Relaxed crystal structures

VSe2I2 (C2/m), relaxed in r2SCAN+rVV10:
{"group": "C2/m", "cell": {"a": 7.058, "b": 12.128, "c": 7.314, "beta": 110.08}, "sites": [["V", "4g", 0, 0.1302, 0], ["Se", "4i", 0.1111, 0, 0.2987], ["Se", "4i", 0.3031, 0, 0.1063], ["I", "8j", 0.2616, 0.2935, 0.236]]}

CsVI3 (P63/mmc), relaxed in r2SCAN+rVV10:
{"group": "P6_3/mmc", "cell": {"a": 8.096, "c": 6.704}, "sites": [["Cs", "2d", "1/3", "2/3", 0.75], ["V", "2a", 0, 0, 0], ["I", "6h", 0.1637, 0.3274, 0.25]]}

LiVI3 (R3c), relaxed in r2SCAN+rVV10:
{"group": "R3c", "cell": {"a": 7.181, "c": 19.681}, "sites": [["Li", "6a", 0, 0, 0.305], ["V", "6a", 0, 0, -0.0143], ["I", "18b", 0.0173, 0.341, 0.0651]]}

CuVI3 (P63/m), relaxed in r2SCAN:
{"group": "P6_3/m", "cell": {"a": 7.23, "c": 6.865}, "sites": [["Cu", "2c", "1/3", "2/3", 0.25], ["V", "2b", 0, 0, 0], ["I", "6h", 0.3209, 0.3108, 0.25]]}

InVI3 (R3c), relaxed in r2SCAN:
{"group": "R3c", "cell": {"a": 8.005, "c": 19.344}, "sites": [["In", "6a", 0, 0, 0.275], ["V", "6a", 0, 0, -0.0044], ["I", "18b", 0.0941, 0.3364, 0.0768]]}

V2SI2 (I4/mmm), relaxed in r2SCAN+rVV10:
{"group": "I4/mmm", "cell": {"a": 4.703, "c": 12.243}, "sites": [["V", "4c", 0, 0.5, 0], ["S", "2a", 0, 0, 0], ["I", "4e", 0, 0, 0.3487]]}

V2SI2 (I4mm), relaxed in r2SCAN+rVV10:
{"group": "I4mm", "cell": {"a": 4.617, "c": 12.523}, "sites": [["V", "4b", 0, 0.5, 0], ["S", "2a", 0, 0, 0.042], ["I", "2a", 0, 0, 0.3552], ["I", "2a", 0, 0, 0.6517]]}

V2TeI2 (P63/mmc), relaxed in r2SCAN:
{"group": "P6_3/mmc", "cell": {"a": 4.096, "c": 20.458}, "sites": [["V", "4e", 0, 0, 0.1735], ["Te", "2c", "1/3", "2/3", 0.25], ["I", "4f", "1/3", "2/3", 0.5939]]}

V2SbI (P-6m2), relaxed in r2SCAN:
{"group": "P-6m2", "cell": {"a": 4.241, "c": 6.187}, "sites": [["V", "2g", 0, 0, 0.2177], ["Sb", "1c", "1/3", "2/3", 0], ["I", "1f", "2/3", "1/3", 0.5]]}

V2SI2 (Fddd), relaxed in r2SCAN:
{"group": "Fddd", "origin": 2, "cell": {"a": 6.867, "b": 13.074, "c": 12.058}, "sites": [["V", "16c", 0, 0, 0], ["S", "8a", 0.125, 0.125, 0.125], ["I", "16g", 0.125, 0.125, 0.8085]]}

TlVI3 (P63/mmc), relaxed in r2SCAN+rVV10:
{"group": "P6_3/mmc", "cell": {"a": 7.86, "c": 6.532}, "sites": [["Tl", "2d", "1/3", "2/3", 0.75], ["V", "2a", 0, 0, 0], ["I", "6h", 0.1686, 0.3372, 0.25]]}
